Relaxed structures: Pnma Ca2Si(001) on I-42d CaGeN2(110)

3 cells of Ca2Si(001) on 4 of CaGeN2(110), with [100] along [1-10]; the film is strained by +1.3% and −2.0% in the plane and +0.5% along its normal. The learned potential PET-MAD placed the film on the substrate, for up to three pairs of terminations. DFT then relaxed up to 6 Å on each side of the interface, with the rest of the substrate held and the rest of the film rigid, and the same atoms of each slab alone.

The interface (100 Ca, 40 Ge, 80 N and 30 Si atoms), relaxed in r2SCAN+rVV10:
250
Lattice="-5.6585 5.2024 0 -9.5659 -10.4047 0 0 0 53.76" pbc="T T F"
N -10.777 -5.267 6.664
N -5.556 -5.267 6.664
N -5.994 -0.065 6.664
N -0.773 -0.065 6.664
Ca -9.908 -7.963 6.79
Ca -10.345 -2.761 6.79
Ca -5.125 -2.761 6.79
Ca -5.562 2.442 6.79
Ge -12.389 -5.051 7.299
Ge -7.168 -5.051 7.299
Ge -7.606 0.151 7.299
Ge -2.385 0.151 7.299
N -13.363 -3.506 7.394
N -8.142 -3.506 7.394
N -8.579 1.696 7.394
N -3.359 1.696 7.394
N -12.951 -6.071 8.695
N -7.731 -6.071 8.695
N -8.168 -0.868 8.695
N -2.948 -0.868 8.695
Ca -15.095 -5.144 8.891
Ca -9.875 -5.144 8.891
Ca -10.312 0.058 8.891
Ca -5.092 0.058 8.891
Ge -7.186 -7.811 8.952
Ge -7.623 -2.608 8.952
Ge -2.403 -2.608 8.952
Ge -2.841 2.594 8.952
N -10.609 -8.238 9.188
N -11.047 -3.035 9.188
N -5.826 -3.035 9.188
N -6.264 2.167 9.188
N -8.003 -8.264 10.553
N -8.441 -3.062 10.553
N -3.22 -3.062 10.553
N -3.658 2.141 10.553
Ge -9.786 -7.796 10.823
Ge -10.224 -2.594 10.823
Ge -5.003 -2.594 10.823
Ge -5.441 2.609 10.823
Ca -12.56 -5.18 10.876
Ca -7.34 -5.18 10.876
Ca -7.778 0.023 10.876
Ca -2.557 0.023 10.876
N -10.367 -6.057 11.135
N -10.805 -0.855 11.135
N -5.584 -0.855 11.135
N -6.022 4.347 11.135
N -10.159 -8.66 12.446
N -10.596 -3.457 12.446
N -5.376 -3.457 12.446
N -5.814 1.745 12.446
Ca -7.174 -7.804 12.75
Ge -10.004 -5.202 12.75
Ge -4.783 -5.202 12.75
Ca -7.612 -2.601 12.75
Ca -2.391 -2.601 12.75
Ge -5.221 0 12.75
Ge 0 0 12.75
Ca -2.829 2.601 12.75
N -13.436 -5.647 13.054
N -8.215 -5.647 13.054
N -8.653 -0.444 13.054
N -3.432 -0.444 13.054
N -10.825 -5.647 14.367
N -5.605 -5.647 14.367
N -6.043 -0.444 14.367
N -0.822 -0.444 14.367
Ca -9.785 -7.803 14.672
Ge -12.614 -5.202 14.672
Ge -7.393 -5.202 14.672
Ca -10.223 -2.601 14.672
Ca -5.002 -2.601 14.672
Ge -7.831 0 14.672
Ge -2.61 0 14.672
Ca -5.44 2.601 14.672
N -13.207 -3.457 14.976
N -7.986 -3.457 14.976
N -8.424 1.745 14.976
N -3.203 1.745 14.976
N -12.988 -6.059 16.289
N -7.767 -6.059 16.289
N -8.205 -0.856 16.289
N -2.984 -0.856 16.289
Ge -7.174 -7.804 16.593
Ca -10.004 -5.202 16.593
Ca -4.783 -5.202 16.593
Ge -7.612 -2.601 16.593
Ge -2.391 -2.601 16.593
Ca -5.221 0 16.593
Ca 0 0 16.593
Ge -2.829 2.601 16.593
N -10.607 -8.248 16.898
N -11.044 -3.045 16.898
N -5.824 -3.045 16.898
N -6.261 2.157 16.898
N -7.996 -8.248 18.211
N -8.434 -3.046 18.211
N -3.213 -3.046 18.211
N -3.651 2.157 18.211
Ge -9.785 -7.803 18.515
Ca -12.614 -5.202 18.515
Ca -7.393 -5.202 18.515
Ge -10.223 -2.601 18.515
Ge -5.002 -2.601 18.515
Ca -7.831 0 18.515
Ca -2.61 0 18.515
Ge -5.44 2.601 18.515
N -10.377 -6.059 18.819
N -10.815 -0.856 18.819
N -5.595 -0.856 18.819
N -6.032 4.346 18.819
N -10.114 -8.667 20.138
N -5.408 -3.444 20.135
N -5.886 1.729 20.071
N -10.517 -3.44 20.172
Ca -12.681 -2.453 20.33
Ca -12.289 -7.766 20.383
Ge -15.203 -5.215 20.426
Ge -9.988 -5.209 20.441
Ge -5.252 0.032 20.409
Ca -8.061 2.577 20.403
Ge -4.807 -5.185 20.462
Ca -7.795 -2.777 20.529
N -13.455 -5.775 20.701
N -8.189 -5.575 20.712
N -8.677 -0.475 20.749
N -3.465 -0.458 20.78
N -10.81 -5.782 22.022
N -5.661 -5.621 22.086
N -0.785 -0.423 22.061
N -6.04 -0.237 22.104
Ge -12.563 -5.24 22.221
Ca -4.849 -2.27 22.214
N -12.91 -3.46 22.349
Ca -5.519 2.43 22.314
Ca -9.661 -7.847 22.376
Ge -7.478 -5.305 22.422
Ge -7.871 -0.031 22.372
Ge -2.577 0.019 22.368
Ca -10.359 -2.508 22.581
N -8.469 1.728 22.645
N -3.085 1.823 22.556
N -8.186 -3.63 22.858
N -8.072 -6.381 23.834
N -12.917 -5.933 24.004
Ca -4.618 -4.748 24.017
N -8.381 -0.984 23.962
N -2.965 -0.752 24.003
Ge -12.377 -7.649 24.059
Ge -13.035 -2.957 24.111
Ca -9.935 -5.011 24.302
Ge -7.478 -2.637 24.297
N -5.657 -2.586 24.332
Ge -2.411 -2.596 24.316
Ca -5.67 4.78 24.294
Ca -5.432 -0.1 24.444
N -6.189 2.503 24.573
N -11.302 -2.881 24.887
N -11.075 -8.222 25.151
Ca -7.589 -6.525 26.193
Ca -2.297 0.192 26.151
Ca -12.694 -4.704 26.35
Ca -4.778 -2.738 26.449
Ca -9.927 -1.888 26.418
Si -10.629 -7.16 26.569
Si -7.704 -3.668 26.714
Ca -6.745 2.051 26.796
Si -4.787 0.089 27.458
Ca -9.912 -4.946 28.303
Ca -7.035 -1.284 28.436
Ca -3.512 2.486 28.39
Si -5.83 4.389 28.509
Si -12.018 -2.781 28.746
Si -9.088 0.776 28.659
Ca -9.478 -8.352 29.167
Ca -6.362 -4.804 29.194
Ca -3.295 -1.217 29.481
Ca -6.056 1.281 30.415
Ca -9.407 -2.164 30.595
Ca -12.459 -5.492 30.655
Si -9.364 -5.271 31.236
Si -6.176 -1.803 31.236
Si -2.987 1.665 31.236
Ca -7.104 -7.341 31.544
Ca -3.916 -3.873 31.544
Ca -0.727 -0.405 31.544
Ca -10.431 -7.491 32.878
Ca -7.243 -4.022 32.878
Ca -4.054 -0.554 32.878
Si -13.829 -4.359 33.182
Si -10.64 -0.891 33.182
Si -7.452 2.577 33.182
Ca -10.686 -4.056 33.813
Ca -7.497 -0.587 33.813
Ca -4.308 2.881 33.813
Ca -7.855 -6.659 35.13
Ca -4.666 -3.191 35.13
Ca -1.478 0.278 35.13
Si -10.997 -6.96 35.761
Si -7.809 -3.492 35.761
Si -4.62 -0.024 35.761
Ca -13.259 -4.887 36.065
Ca -10.071 -1.419 36.065
Ca -6.882 2.049 36.065
Ca -9.933 -4.738 37.401
Ca -6.744 -1.269 37.401
Ca -3.556 2.199 37.401
Si -12.194 -2.669 37.707
Si -9.005 0.8 37.707
Si -5.817 4.268 37.707
Ca -9.681 -8.176 38.339
Ca -6.493 -4.708 38.339
Ca -3.304 -1.24 38.339
Ca -12.508 -5.571 39.652
Ca -9.32 -2.103 39.652
Ca -6.131 1.365 39.652
Si -9.364 -5.271 40.282
Si -6.176 -1.803 40.282
Si -2.987 1.665 40.282
Ca -7.104 -7.341 40.59
Ca -3.916 -3.873 40.59
Ca -0.727 -0.405 40.59
Ca -10.431 -7.491 41.925
Ca -7.243 -4.022 41.925
Ca -4.054 -0.554 41.925
Si -13.829 -4.359 42.229
Si -10.64 -0.891 42.229
Si -7.452 2.577 42.229
Ca -10.703 -4.034 42.865
Ca -7.515 -0.565 42.865
Ca -4.326 2.903 42.865
Ca -7.862 -6.653 44.161
Ca -4.673 -3.185 44.161
Ca -1.485 0.283 44.161
Si -10.973 -6.995 44.877
Si -7.784 -3.527 44.877
Si -4.595 -0.059 44.877
Ca -13.181 -4.96 45.062
Ca -9.992 -1.492 45.062
Ca -6.803 1.976 45.062
Ca -10.052 -4.644 46.533
Ca -6.864 -1.176 46.533
Ca -3.675 2.293 46.533
Si -12.232 -2.634 46.567
Si -9.043 0.834 46.567
Si -5.855 4.302 46.567
Ca -9.371 -8.465 47.178
Ca -6.183 -4.996 47.178
Ca -2.994 -1.528 47.178

The strained slab of Pnma Ca2Si(001) alone (60 Ca and 30 Si atoms), relaxed in r2SCAN+rVV10:
90
Lattice="-5.6585 5.2024 0 -9.5659 -10.4047 0 0 0 34.56" pbc="T T F"
Ca -8.157 -6.36 6.821
Ca -4.969 -2.892 6.821
Ca -1.78 0.576 6.821
Si -10.936 -7.005 7.444
Si -7.747 -3.537 7.444
Si -4.559 -0.069 7.444
Ca -13.138 -4.981 7.46
Ca -9.95 -1.513 7.46
Ca -6.761 1.955 7.46
Ca -9.992 -4.673 8.953
Ca -6.804 -1.205 8.952
Ca -3.615 2.263 8.952
Si -12.208 -2.636 9.116
Si -9.019 0.832 9.116
Si -5.831 4.301 9.116
Ca -9.65 -8.187 9.839
Ca -6.461 -4.718 9.839
Ca -3.272 -1.25 9.839
Ca -12.47 -5.596 11.168
Ca -9.281 -2.128 11.168
Ca -6.092 1.34 11.168
Si -9.348 -5.27 11.781
Si -6.16 -1.802 11.781
Si -2.971 1.666 11.781
Ca -7.088 -7.34 12.089
Ca -3.9 -3.872 12.089
Ca -0.711 -0.404 12.089
Ca -10.415 -7.49 13.424
Ca -7.227 -4.021 13.424
Ca -4.038 -0.553 13.424
Si -13.813 -4.358 13.728
Si -10.624 -0.89 13.728
Si -7.435 2.578 13.728
Ca -10.67 -4.055 14.358
Ca -7.481 -0.586 14.358
Ca -4.292 2.882 14.358
Ca -7.839 -6.658 15.676
Ca -4.65 -3.189 15.676
Ca -1.462 0.279 15.676
Si -10.981 -6.959 16.306
Si -7.793 -3.491 16.306
Si -4.604 -0.023 16.306
Ca -13.243 -4.886 16.61
Ca -10.055 -1.418 16.61
Ca -6.866 2.05 16.61
Ca -9.917 -4.736 17.946
Ca -6.728 -1.268 17.946
Ca -3.539 2.2 17.946
Si -12.178 -2.668 18.252
Si -8.989 0.801 18.252
Si -5.801 4.269 18.252
Ca -9.665 -8.175 18.885
Ca -6.477 -4.707 18.885
Ca -3.288 -1.239 18.885
Ca -12.492 -5.57 20.198
Ca -9.303 -2.102 20.198
Ca -6.115 1.367 20.198
Si -9.348 -5.27 20.828
Si -6.16 -1.802 20.828
Si -2.971 1.666 20.828
Ca -7.088 -7.34 21.136
Ca -3.9 -3.872 21.136
Ca -0.711 -0.404 21.136
Ca -10.415 -7.49 22.47
Ca -7.227 -4.021 22.47
Ca -4.038 -0.553 22.47
Si -13.813 -4.358 22.774
Si -10.624 -0.89 22.774
Si -7.435 2.578 22.774
Ca -10.687 -4.033 23.41
Ca -7.498 -0.564 23.41
Ca -4.31 2.904 23.41
Ca -7.846 -6.652 24.707
Ca -4.657 -3.184 24.707
Ca -1.468 0.284 24.707
Si -10.956 -6.994 25.423
Si -7.768 -3.526 25.423
Si -4.579 -0.058 25.423
Ca -13.165 -4.959 25.607
Ca -9.976 -1.491 25.607
Ca -6.787 1.978 25.607
Ca -10.036 -4.643 27.078
Si -12.216 -2.633 27.112
Ca -6.847 -1.174 27.078
Si -9.027 0.835 27.112
Ca -3.659 2.294 27.078
Si -5.839 4.304 27.112
Ca -9.355 -8.463 27.724
Ca -6.167 -4.995 27.724
Ca -2.978 -1.527 27.724
